Relaxed structures from a DFT study of the reaction Te (adatom) + P (top layer) → Te (top layer) + P (adatom) (an adatom's exchange into the top layer) on clean GaP(110)

They can include metastable forms and reference structures, such as a clean host or a free molecule. Learned potentials proposed many of the starting structures, and made any amorphous part.

A slab (Ga30H12P30Te), relaxed in r2SCAN+rVV10 with the first 24 atoms held:
73
Lattice="11.5332 0 0 0 10.8736 0 0 0 22.5" pbc="T T F"
H 1.922 3.625 6
H 5.767 3.625 6
H 9.611 3.625 6
H 1.922 9.062 6
H 5.767 9.062 6
H 9.611 9.062 6
H 0 0.534 6.114
H 3.844 0.534 6.114
H 7.689 0.534 6.114
H 0 5.97 6.114
H 3.844 5.97 6.114
H 7.689 5.97 6.114
P 0 1.359 7.282
P 3.844 1.359 7.282
P 7.689 1.359 7.282
Ga 1.922 2.718 7.282
Ga 5.767 2.718 7.282
Ga 9.611 2.718 7.282
P 0 6.796 7.282
P 3.844 6.796 7.282
P 7.689 6.796 7.282
Ga 1.922 8.155 7.282
Ga 5.767 8.155 7.282
Ga 9.611 8.155 7.282
P 1.927 4.026 9.202
P 5.767 4.014 9.222
P 9.606 4.025 9.203
Ga 0 5.379 9.181
Ga 3.849 5.38 9.179
Ga 7.685 5.38 9.18
P 1.927 9.444 9.22
P 5.767 9.435 9.229
P 9.605 9.444 9.22
Ga 0 10.791 9.152
Ga 3.851 10.809 9.185
Ga 7.682 10.809 9.186
P 0 1.332 11.039
P 3.849 1.278 11.132
P 7.684 1.277 11.133
Ga 1.946 2.663 11.09
Ga 5.767 2.65 11.127
Ga 9.587 2.663 11.093
P -0.001 6.705 11.142
P 3.841 6.694 11.146
P 7.693 6.694 11.148
Ga 1.925 8.074 11.117
Ga 5.767 8.073 11.14
Ga 9.608 8.076 11.12
Ga 0.003 10.854 12.932
P 1.897 3.954 13.039
P 9.635 3.953 13.043
P 1.924 9.491 13.03
P 9.612 9.495 13.033
P 5.765 4.004 13.073
Ga 3.818 5.341 13.133
Ga 7.713 5.341 13.134
Ga -0.001 5.352 13.124
P 5.767 9.475 13.055
Ga 3.847 10.854 13.143
Ga 7.684 10.855 13.146
Ga 1.915 7.737 14.546
Ga 5.767 7.705 14.549
Ga 9.62 7.738 14.547
Ga 5.759 2.273 14.628
Ga 1.897 2.315 14.712
Ga 9.63 2.303 14.707
P 11.517 0.8 15.225
P 3.832 1.126 15.223
P 7.686 1.129 15.225
P 0.001 6.599 15.153
P 3.829 6.588 15.152
P 7.705 6.59 15.153
Te 0.007 3.068 16.481

A slab (Ga30H12P30Te), relaxed in r2SCAN+rVV10 with the first 24 atoms held:
73
Lattice="11.5332 0 0 0 10.8736 0 0 0 22.5" pbc="T T F"
H 1.922 3.625 6
H 5.767 3.625 6
H 9.611 3.625 6
H 1.922 9.062 6
H 5.767 9.062 6
H 9.611 9.062 6
H 0 0.534 6.114
H 3.844 0.534 6.114
H 7.689 0.534 6.114
H 0 5.97 6.114
H 3.844 5.97 6.114
H 7.689 5.97 6.114
P 0 1.359 7.282
P 3.844 1.359 7.282
P 7.689 1.359 7.282
Ga 1.922 2.718 7.282
Ga 5.767 2.718 7.282
Ga 9.611 2.718 7.282
P 0 6.796 7.282
P 3.844 6.796 7.282
P 7.689 6.796 7.282
Ga 1.922 8.155 7.282
Ga 5.767 8.155 7.282
Ga 9.611 8.155 7.282
P 1.925 4.001 9.227
P 5.764 4.001 9.228
P 9.611 3.996 9.218
Ga 3.845 5.365 9.174
Ga 7.695 5.356 9.167
Ga 11.527 5.357 9.167
P 1.919 9.456 9.212
P 5.77 9.456 9.212
P 9.611 9.475 9.205
Ga 0.004 10.824 9.183
Ga 3.844 10.814 9.174
Ga 7.685 10.823 9.183
P 0.006 1.285 11.139
P 7.683 1.285 11.139
Ga 9.611 2.648 11.133
P 3.845 6.726 11.107
P 7.729 6.716 11.092
P 11.493 6.716 11.092
Ga 1.888 8.042 11.07
Ga 5.801 8.042 11.07
Ga 9.611 8.129 11.105
P 3.844 1.25 11.151
Ga 1.926 2.652 11.153
Ga 5.762 2.652 11.154
Ga 3.844 10.476 12.93
P 1.901 4.115 13.013
P 5.787 4.114 13.014
P 1.836 9.365 13.018
P 5.853 9.365 13.018
P 9.611 4.023 13.059
Ga 3.845 5.433 13.11
Ga 7.717 5.428 13.091
Ga 11.505 5.428 13.091
P 9.611 9.49 13.056
Ga 0.004 10.867 13.142
Ga 7.685 10.868 13.142
P 3.845 1.4 14.344
Ga 9.611 2.29 14.619
Ga 1.903 7.662 14.581
Ga 5.786 7.662 14.581
Ga 9.611 7.732 14.569
Ga 1.856 2.539 14.695
Ga 5.833 2.542 14.699
P 0.03 1.177 15.197
P 7.658 1.177 15.196
P 3.844 6.575 15.194
P 7.718 6.558 15.183
P 11.504 6.558 15.183
Te 3.847 2.395 16.681

A slab (Ga30H12P30Te), relaxed in r2SCAN+rVV10 with the first 24 atoms held:
73
Lattice="11.5332 0 0 0 10.8736 0 0 0 22.5" pbc="T T F"
H 1.922 3.625 6
H 5.767 3.625 6
H 9.611 3.625 6
H 1.922 9.062 6
H 5.767 9.062 6
H 9.611 9.062 6
H 0 0.534 6.114
H 3.844 0.534 6.114
H 7.689 0.534 6.114
H 0 5.97 6.114
H 3.844 5.97 6.114
H 7.689 5.97 6.114
P 0 1.359 7.282
P 3.844 1.359 7.282
P 7.689 1.359 7.282
Ga 1.922 2.718 7.282
Ga 5.767 2.718 7.282
Ga 9.611 2.718 7.282
P 0 6.796 7.282
P 3.844 6.796 7.282
P 7.689 6.796 7.282
Ga 1.922 8.155 7.282
Ga 5.767 8.155 7.282
Ga 9.611 8.155 7.282
Ga 3.843 5.358 9.148
P 1.92 4.005 9.212
P 5.77 4.007 9.222
P 9.608 4.001 9.228
Ga 7.695 5.373 9.182
Ga 11.529 5.368 9.178
P 1.916 9.464 9.208
P 5.776 9.46 9.211
P 9.609 9.451 9.221
Ga 3.848 10.812 9.178
Ga 7.695 10.818 9.183
Ga 11.524 10.816 9.184
P 3.848 6.772 11.038
P 3.844 1.249 11.135
P 11.526 1.26 11.144
Ga 1.914 2.611 11.094
Ga 5.768 2.621 11.115
Ga 9.606 2.631 11.133
P 7.707 6.725 11.132
P 11.523 6.726 11.121
Ga 1.897 8.102 11.101
Ga 5.795 8.095 11.104
Ga 9.62 8.124 11.149
P 7.684 1.252 11.151
Ga 3.833 5.335 12.874
P 1.927 4.01 12.955
P 5.76 4.008 13.017
P 9.614 4.018 13.051
Ga 0.01 5.365 13.076
Ga 7.684 5.359 13.088
P 5.758 9.415 13.073
P 1.906 9.459 13.05
P 9.633 9.509 13.102
Ga 3.843 10.814 13.146
Ga 0.038 0.052 13.221
Ga 7.676 10.843 13.188
Ga 9.661 2.303 14.633
Ga 1.742 7.728 14.56
Ga 5.856 7.659 14.584
Ga 9.588 7.718 14.566
Ga 5.717 2.367 14.678
Ga 2.127 2.634 14.831
P 3.762 6.57 14.932
P 3.859 1.095 15.153
P 7.692 1.216 15.199
P 0.128 1.325 15.225
P 7.715 6.498 15.199
P 11.465 6.507 15.188
Te 3.581 4.586 16.415

A slab (Ga30H12P30Te), relaxed in r2SCAN+rVV10 with the first 24 atoms held:
73
Lattice="11.5332 0 0 0 10.8736 0 0 0 22.5" pbc="T T F"
H 1.922 3.625 6
H 5.767 3.625 6
H 9.611 3.625 6
H 1.922 9.062 6
H 5.767 9.062 6
H 9.611 9.062 6
H 0 0.534 6.114
H 3.844 0.534 6.114
H 7.689 0.534 6.114
H 0 5.97 6.114
H 3.844 5.97 6.114
H 7.689 5.97 6.114
P 0 1.359 7.282
P 3.844 1.359 7.282
P 7.689 1.359 7.282
Ga 1.922 2.718 7.282
Ga 5.767 2.718 7.282
Ga 9.611 2.718 7.282
P 0 6.796 7.282
P 3.844 6.796 7.282
P 7.689 6.796 7.282
Ga 1.922 8.155 7.282
Ga 5.767 8.155 7.282
Ga 9.611 8.155 7.282
P 1.928 4.009 9.22
P 5.765 4 9.232
P 9.608 4.014 9.21
Ga 0.002 5.363 9.164
Ga 3.849 5.371 9.183
Ga 7.684 5.371 9.181
P 1.926 9.455 9.212
P 5.763 9.45 9.22
P 9.608 9.46 9.202
Ga 0.001 10.813 9.175
Ga 3.844 10.817 9.185
Ga 7.685 10.811 9.172
P 7.698 1.267 11.122
P 11.532 1.281 11.116
Ga 1.923 2.643 11.121
Ga 5.771 2.634 11.141
Ga 9.607 2.648 11.104
P 3.845 6.73 11.134
P 7.693 6.718 11.127
P 11.524 6.745 11.071
Ga 1.916 8.09 11.107
Ga 5.78 8.082 11.12
Ga 9.603 8.099 11.093
P 3.841 1.254 11.158
P 9.616 4.036 13.009
P 1.868 4.052 13.03
Ga 3.827 5.323 13.041
P 1.886 9.406 13.04
P 9.65 9.404 13.028
P 5.791 9.473 13.044
P 5.791 4.041 13.069
Ga 7.725 5.422 13.13
Ga 11.486 5.49 13.061
Ga 7.744 10.809 13.103
Ga 11.529 10.822 13.094
Ga 3.811 10.787 13.161
Ga 1.896 2.302 14.549
Ga 9.628 2.301 14.541
Ga 5.77 2.255 14.554
Ga 6.061 7.832 14.633
Ga 9.721 7.93 14.856
Ga 1.606 7.977 14.852
P 7.71 1.143 15.144
P 11.528 1.14 15.148
P 3.824 1.165 15.169
P 7.857 6.569 15.223
P 0.155 6.095 15.316
Te 3.855 6.657 15.403
P 11.412 8.102 16.389
